Relaxed crystal structures

LiCuF2 (R-3m), relaxed in HSE06:
{"group": "R-3m", "cell": {"a": 2.962, "c": 17.372}, "sites": [["Li", "3a", 0, 0, 0], ["Cu", "3b", 0, 0, 0.5], ["F", "6c", 0, 0, 0.395]]}

Cu3VS4 (P-43m), relaxed in HSE06:
{"group": "P-43m", "cell": {"a": 5.459}, "sites": [["Cu", "3c", 0, 0.5, 0.5], ["V", "1b", 0.5, 0.5, 0.5], ["S", "4e", 0.2693, 0.2693, 0.2693]]}

LiCuCO3 (Ibca), relaxed in HSE06:
{"group": "Ibca", "cell": {"a": 5.639, "b": 5.77, "c": 16.338}, "sites": [["Li", "8c", 0.2393, 0, 0.25], ["Cu", "8d", 0.25, 0.1367, 0], ["C", "8e", 0, 0.25, 0.1438], ["O", "8e", 0, 0.25, 0.2232], ["O", "16f", 0.1566, 0.1277, 0.1084]]}

CuBSe2 (I-42d), relaxed in HSE06:
{"group": "I-42d", "cell": {"a": 5.325, "c": 9.575}, "sites": [["Cu", "4a", 0, 0, 0], ["B", "4b", 0, 0, 0.5], ["Se", "8d", 0.3015, 0.25, 0.125]]}

K2CuBr3 (Pnma), relaxed in HSE06:
{"group": "Pnma", "cell": {"a": 12.79, "b": 4.368, "c": 13.375}, "sites": [["K", "4c", 0.0104, 0.25, 0.1782], ["K", "4c", 0.1767, 0.25, 0.5153], ["Cu", "4c", 0.2557, 0.25, 0.8032], ["Br", "4c", 0.1328, 0.25, 0.9451], ["Br", "4c", 0.2735, 0.25, 0.2089], ["Br", "4c", 0.4397, 0.25, 0.8613]]}

CuCl (F-43m), relaxed in HSE06:
{"group": "F-43m", "cell": {"a": 5.451}, "sites": [["Cu", "4a", 0, 0, 0], ["Cl", "4c", 0.25, 0.25, 0.25]]}

Li5Cu(PO4)2 (Pm), relaxed in HSE06:
{"group": "Pm", "cell": {"a": 4.929, "b": 6.169, "c": 5.229, "beta": 90.13}, "sites": [["Li", "1a", 0, 0, 0], ["Li", "2c", -0.0024, 0.2529, 0.4824], ["Li", "2c", 0.4962, 0.2492, 0.8318], ["Cu", "1b", 0.4923, 0.5, 0.3373], ["P", "1a", 0.4925, 0, 0.3317], ["P", "1b", 0.9903, 0.5, 0.9738], ["O", "1a", 0.1802, 0, 0.3377], ["O", "1a", 0.5942, 0, 0.0536], ["O", "1b", 0.0726, 0.5, 0.2594], ["O", "1b", 0.6788, 0.5, 0.9536], ["O", "2c", 0.1006, 0.2937, 0.8427], ["O", "2c", 0.6021, 0.2007, 0.4758]]}

Cu2GeS3 (Cc), relaxed in HSE06:
{"group": "Cc", "cell": {"a": 6.46, "b": 11.324, "c": 6.45, "beta": 108.53}, "sites": [["Cu", "4a", 0, 0.0867, 0], ["Cu", "4a", 0.007, 0.2521, 0.4993], ["Ge", "4a", 0.0247, 0.4138, 0.0208], ["S", "4a", 0.3864, 0.0792, 0.14], ["S", "4a", 0.3844, 0.243, 0.6241], ["S", "4a", 0.3822, 0.416, 0.1216]]}

Cu2SiS3 (Cc), relaxed in HSE06:
{"group": "Cc", "cell": {"a": 6.35, "b": 11.232, "c": 6.3, "beta": 107.73}, "sites": [["Cu", "4a", 0, 0.089, 0], ["Cu", "4a", 0.0044, 0.2542, 0.4973], ["Si", "4a", 0.0267, 0.4163, 0.0214], ["S", "4a", 0.3716, 0.4163, 0.115], ["S", "4a", 0.3868, 0.2353, 0.6162], ["S", "4a", 0.3937, 0.0735, 0.1499]]}

Cu2ZnSiS4 (Pmn21), relaxed in HSE06:
{"group": "Pmn2_1", "cell": {"a": 7.358, "b": 6.48, "c": 6.151}, "sites": [["Cu", "4b", 0.2476, 0.1723, 0], ["Zn", "2a", 0, 0.3498, 0.4902], ["Si", "2a", 0, 0.6705, 0.9898], ["S", "2a", 0, 0.3604, 0.8738], ["S", "2a", 0, 0.679, 0.3378], ["S", "4b", 0.2356, 0.8319, 0.8744]]}
